Relaxed structures: Imma MgB7(001) on Imma Zn2SnO4(101) [spinel (111)]

1 cell of MgB7(001) on 2 of Zn2SnO4(101), with [100] along [1-1-1]; the film is strained by +4.0% and +1.7% in the plane and −1.0% along its normal. The learned potential PET-MAD placed the film on the substrate, for up to three pairs of terminations. DFT then relaxed up to 6 Å on each side of the interface, with the rest of the substrate held and the rest of the film rigid, and the same atoms of each slab alone.

The interface (112 B, 16 Mg, 80 O, 20 Sn and 40 Zn atoms), relaxed in r2SCAN+rVV10:
268
Lattice="-2.939 5.3651 0 -9.2958 -5.3651 0 0 0 53.76" pbc="T T F"
Zn -8.636 -0.339 6.666
Zn -8.955 -3.844 7.501
O -7.394 0.719 7.548
Zn -5.716 1.658 7.478
O -8.888 -1.935 7.583
O -10.181 0.592 7.558
O -4.175 0.649 7.687
O -1.223 0.619 7.724
O -5.74 3.475 7.67
O -5.854 -1.99 7.819
O -2.545 3.327 7.758
Zn -4.16 4.213 8.645
Sn -4.255 -1.083 8.759
Sn -2.668 1.545 8.763
Sn -8.783 1.63 8.838
Sn -10.418 -1.152 8.856
Zn -7.268 -1.124 9.005
O -8.858 -0.188 9.896
O -10.462 -2.86 10.005
O -7.276 -2.903 10.023
O -11.836 -0.321 10.015
O -5.735 -0.325 10.034
O -2.789 -0.178 9.966
O -7.302 2.487 9.992
O -4.04 2.52 9.978
Zn -8.883 -3.858 10.644
Zn -5.608 1.558 10.612
Zn -5.777 -1.985 11.296
Zn -2.704 3.379 11.258
Zn -8.966 -0.125 11.985
Zn -2.848 -0.125 11.985
O -8.915 -3.779 12.604
O -10.571 -1.108 12.593
O -7.317 -1.101 12.598
O -4.454 -1.108 12.593
O -5.736 1.586 12.604
O -8.874 1.756 12.593
O -2.757 1.756 12.593
O -4.139 4.264 12.598
Zn -10.49 -2.845 13.752
Sn -7.432 -2.845 13.752
Sn -11.96 -0.163 13.752
Sn -5.843 -0.163 13.752
Zn -7.312 2.52 13.752
Sn -4.253 2.52 13.752
O -8.928 -2.082 14.911
O -5.949 -1.912 14.9
O -10.485 0.775 14.906
O -7.231 0.782 14.911
O -4.368 0.775 14.906
O -1.114 0.782 14.911
O -5.75 3.283 14.911
O -2.77 3.453 14.9
Zn -8.837 -0.201 15.519
Zn -2.72 -0.201 15.519
Zn -9.027 -3.712 16.214
Zn -5.848 1.653 16.214
Zn -6.038 -1.859 16.908
Zn -2.86 3.506 16.908
O -10.508 -2.835 17.521
O -7.644 -2.842 17.517
O -8.927 -0.148 17.527
O -2.809 -0.148 17.527
O -12.065 0.022 17.517
O -5.947 0.022 17.517
O -7.329 2.53 17.521
O -4.466 2.523 17.517
Sn -9.033 -1.897 18.675
Zn -10.502 0.786 18.675
Sn -7.444 0.786 18.675
Zn -4.385 0.786 18.675
Sn -1.326 0.786 18.675
Sn -5.854 3.468 18.675
O -9.139 -3.646 19.823
O -10.421 -0.952 19.834
O -7.558 -0.959 19.829
O -4.304 -0.952 19.834
O -8.94 1.549 19.834
O -2.822 1.549 19.834
O -5.96 1.719 19.823
O -4.379 4.406 19.829
Zn -5.91 -1.935 20.442
Zn -2.731 3.43 20.442
Zn -9.039 -0.081 21.137
Zn -2.921 -0.081 21.137
Zn -9.229 -3.593 21.831
Zn -6.05 1.772 21.831
O -9.137 -1.712 22.44
O -3.02 -1.712 22.44
O -10.52 0.796 22.444
O -7.656 0.789 22.44
O -4.402 0.796 22.444
O -1.538 0.789 22.44
O -5.999 -1.882 22.451
O -2.821 3.483 22.451
Sn -10.634 -0.949 23.598
Zn -7.575 -0.949 23.598
Sn -4.516 -0.949 23.598
Sn -9.044 1.734 23.598
Sn -2.927 1.734 23.598
Zn -4.397 4.417 23.598
O -9.151 -0.015 24.746
O -3.033 -0.015 24.746
O -10.748 -2.693 24.753
O -7.494 -2.686 24.757
O -12.13 -0.185 24.757
O -6.013 -0.185 24.757
O -7.57 2.672 24.753
O -4.316 2.679 24.757
Zn -5.929 1.682 25.336
Zn -9.099 -3.653 25.357
Zn -2.916 3.543 25.964
Zn -6.205 -1.792 26.11
Zn -3.188 -0.065 26.715
Zn -9.154 0.044 26.801
O -3.029 1.834 27.147
O -10.741 -0.994 27.232
O -4.417 4.375 27.198
O -9.062 -3.51 27.387
O -4.846 -0.963 27.398
O -6.068 1.587 27.381
O -6.149 -3.455 27.578
O -7.622 -0.981 27.747
Zn -1.491 2.538 28.245
Sn -12.169 -0.023 28.299
Sn -4.469 2.62 28.311
Zn -7.459 2.685 28.313
Sn -6.123 -0.066 28.794
Sn -7.615 -2.772 28.873
O -2.922 3.57 29.343
O -1.361 0.875 29.401
O -4.499 0.898 29.459
O -6.005 3.339 29.454
O -7.952 -4.565 29.681
Zn -2.858 -0.166 30.173
O -6.084 -1.839 30.309
O -8.967 -1.999 30.42
O -7.113 0.793 30.561
Zn -5.472 1.94 30.923
Mg -9.452 -3.945 30.967
Zn -11.119 -1.357 31.049
B -8.388 -1.569 31.709
B -6.611 -1.602 31.709
B -7.409 -0.002 31.773
B -2.148 2.093 32.004
B -2.981 0.548 32.071
B -3.888 2.093 32.14
Mg -3.934 -1.662 32.266
B -10.582 0.62 32.555
B -7.574 -2.893 32.726
B -12.085 -0.217 32.678
B -9.04 -0.206 32.728
B -1.393 0.718 32.938
B -5.998 -0.251 32.979
B -2.9 3.366 33.004
B -4.392 0.723 33.149
B -9.089 -1.982 33.407
B -6.103 -2.058 33.457
B -7.552 0.612 33.472
B -10.632 -2.872 33.559
B -2.821 -0.103 33.695
B -4.303 2.517 33.743
B -7.718 2.301 34.081
B -5.628 3.538 34.222
B -8.569 -0.579 34.447
B -7.634 -2.266 34.451
B -6.77 -0.69 34.564
Mg -8.677 -4.576 34.651
B -1.842 1.096 34.652
B -2.763 2.735 34.673
B -3.631 1.151 34.752
Mg -5.962 1.54 35.177
Mg -4.497 -1.122 35.258
B -8.239 2.015 35.817
B -7.084 -3.258 35.923
B -9.11 0.435 35.904
B -5.157 3.82 35.883
B -1.318 0.027 35.979
B -3.352 3.753 35.98
Mg -10.099 -1.974 36.146
B -6.239 -0.358 36.365
B -4.215 0.831 36.367
B -6.072 -2.066 36.922
B -2.871 -0.209 36.916
B -7.584 0.684 36.916
B -4.381 2.544 36.921
B -10.563 0.704 37.043
B -2.83 5.141 37.046
B -7.476 2.457 37.5
B -5.915 3.388 37.499
B -7.517 -2.891 37.627
B -9.03 -0.136 37.622
B -1.425 0.616 37.622
B -2.936 3.368 37.63
B -8.867 -1.851 38.176
B -1.587 2.327 38.175
Mg -5.26 0.268 38.389
B -5.967 -2.646 38.596
B -2.465 -0.588 38.592
B -7.987 1.063 38.592
B -4.487 3.124 38.597
B -9.794 1.131 38.686
B -3.6 4.709 38.684
Mg -9.141 -3.784 39.276
Mg -10.608 -1.103 39.276
B -8.323 -1.552 39.861
B -3.019 0.444 39.948
B -2.129 2.028 39.865
B -6.517 -1.619 39.957
B -7.437 0.033 39.954
B -3.936 2.096 39.956
Mg -6.711 2.956 40.156
B -10.333 0.831 40.373
B -3.06 5.008 40.37
B -7.559 -2.821 40.926
B -8.989 -0.209 40.921
B -1.466 0.684 40.921
B -2.893 3.299 40.928
B -4.445 0.704 41.049
B -6.008 -0.224 41.052
B -9.094 -1.977 41.505
B -1.359 2.457 41.506
B -6.115 -1.998 41.635
B -2.913 -0.136 41.627
B -7.542 0.616 41.628
B -4.339 2.474 41.633
B -7.704 2.327 42.181
B -5.689 3.514 42.182
Mg -11.377 0.268 42.395
B -7.653 -2.248 42.601
B -8.573 -0.577 42.595
B -1.875 1.054 42.599
B -2.804 2.726 42.597
B -6.768 -0.658 42.688
B -3.682 1.131 42.687
Mg -5.948 1.558 43.221
Mg -4.485 -1.129 43.306
Mg -9.901 -2.389 43.83
B -8.265 2.008 43.868
B -5.129 3.831 43.868
B -7.124 -3.277 43.988
B -1.314 0.048 43.99
B -9.145 0.431 43.969
B -3.336 3.754 43.975
B -6.205 -0.344 44.387
B -4.237 0.8 44.375
B -6.114 -2.033 44.931
B -2.889 -0.16 44.925
B -7.571 0.632 44.894
B -4.334 2.51 44.897
B -12.099 -0.22 45.065
B -10.586 0.674 45.063
B -7.477 2.474 45.46
B -5.933 3.386 45.463
B -7.605 -2.904 45.722
B -9.006 -0.23 45.674
B -1.386 0.68 45.728
B -2.862 3.308 45.682
B -10.584 -2.911 45.965
B -9.124 -2.056 45.961
Mg -5.549 0.914 46.339
B -5.993 -2.843 46.44
B -2.302 -0.68 46.451
B -8.07 1.11 46.508
B -4.476 3.213 46.508
B -9.757 1.114 46.605
B -3.606 4.656 46.61
Mg -10.699 -0.913 47.17

The strained slab of Imma MgB7(001) alone (112 B and 16 Mg atoms), relaxed in r2SCAN+rVV10:
128
Lattice="-2.939 5.3651 0 -9.2958 -5.3651 0 0 0 28.8" pbc="T T F"
Mg -9.211 -3.693 6.287
B -8.4 -1.524 7.049
B -2.148 2.072 7.037
B -7.518 -0.074 7.123
B -3.854 2.073 7.115
B -6.771 -1.519 7.25
B -3.002 0.684 7.256
Mg -6.34 2.188 7.278
B -12.111 -0.182 7.73
B -10.645 0.683 7.745
B -7.623 -2.894 7.987
B -9.133 -0.185 7.979
B -1.406 0.68 7.979
B -2.887 3.404 7.978
B -6.042 -0.247 8.195
B -4.451 0.693 8.199
B -9.154 -1.989 8.641
B -1.366 2.482 8.637
B -6.114 -2.073 8.729
B -2.88 -0.195 8.726
B -7.628 0.622 8.742
B -4.351 2.521 8.748
B -7.727 2.31 9.279
B -5.699 3.495 9.277
B -7.689 -2.262 9.697
B -8.592 -0.621 9.696
Mg -11.062 -0.37 9.741
B -1.886 1.056 9.693
B -2.801 2.694 9.697
B -6.808 -0.694 9.803
B -3.675 1.126 9.806
Mg -4.509 -1.118 10.358
Mg -5.978 1.561 10.396
B -8.25 2.002 10.978
B -5.172 3.79 10.978
B -7.103 -3.291 11.065
B -1.346 0.001 11.064
B -9.125 0.423 11.076
B -3.381 3.706 11.082
Mg -9.652 -2.937 11.288
B -6.249 -0.391 11.491
B -4.226 0.798 11.494
B -6.082 -2.1 12.049
B -2.882 -0.243 12.042
B -7.594 0.651 12.042
B -4.391 2.511 12.047
B -10.573 0.671 12.169
B -2.84 5.108 12.173
B -7.487 2.423 12.626
B -5.926 3.355 12.626
B -9.041 -0.169 12.748
B -1.435 0.583 12.748
B -7.528 -2.924 12.754
B -2.947 3.334 12.756
B -8.877 -1.884 13.302
B -1.597 2.294 13.302
Mg -5.27 0.235 13.516
B -5.978 -2.68 13.723
B -2.476 -0.621 13.719
B -7.997 1.03 13.719
B -4.498 3.091 13.724
B -9.805 1.098 13.812
B -3.61 4.675 13.811
Mg -9.151 -3.817 14.403
Mg -10.618 -1.136 14.403
B -8.334 -1.586 14.988
B -2.14 1.994 14.992
B -6.527 -1.652 15.083
B -7.447 0 15.081
B -3.03 0.41 15.075
B -3.947 2.063 15.082
Mg -6.721 2.922 15.282
B -10.343 0.798 15.499
B -3.07 4.974 15.497
B -8.999 -0.243 16.048
B -1.477 0.651 16.048
B -7.57 -2.855 16.053
B -2.904 3.265 16.055
B -6.019 -0.257 16.179
B -4.456 0.671 16.175
B -9.104 -2.01 16.631
B -1.369 2.423 16.632
B -6.125 -2.031 16.762
B -2.923 -0.169 16.754
B -7.552 0.583 16.754
B -4.349 2.441 16.76
B -7.714 2.294 17.308
B -5.699 3.481 17.308
Mg -11.387 0.235 17.522
B -7.663 -2.281 17.728
B -8.584 -0.61 17.722
B -1.886 1.02 17.726
B -2.814 2.693 17.724
B -6.779 -0.691 17.815
B -3.692 1.097 17.814
Mg -5.959 1.525 18.347
Mg -4.495 -1.162 18.432
Mg -9.912 -2.422 18.957
B -8.276 1.974 18.994
B -5.139 3.798 18.995
B -7.134 -3.311 19.114
B -1.325 0.014 19.117
B -9.155 0.398 19.096
B -3.346 3.721 19.101
B -6.215 -0.378 19.514
B -4.247 0.766 19.502
B -7.581 0.598 20.021
B -4.345 2.477 20.024
B -6.125 -2.066 20.058
B -2.899 -0.193 20.052
B -10.597 0.64 20.189
B -2.813 5.112 20.191
B -7.487 2.441 20.587
B -5.943 3.352 20.59
B -7.615 -2.937 20.849
B -9.017 -0.263 20.801
B -2.873 3.275 20.808
B -1.397 0.647 20.855
B -10.595 -2.944 21.092
B -9.135 -2.09 21.088
Mg -5.559 0.881 21.465
B -6.003 -2.877 21.566
B -2.312 -0.713 21.577
B -8.08 1.076 21.635
B -4.486 3.179 21.634
B -9.767 1.081 21.732
B -3.616 4.623 21.736
Mg -10.709 -0.946 22.297
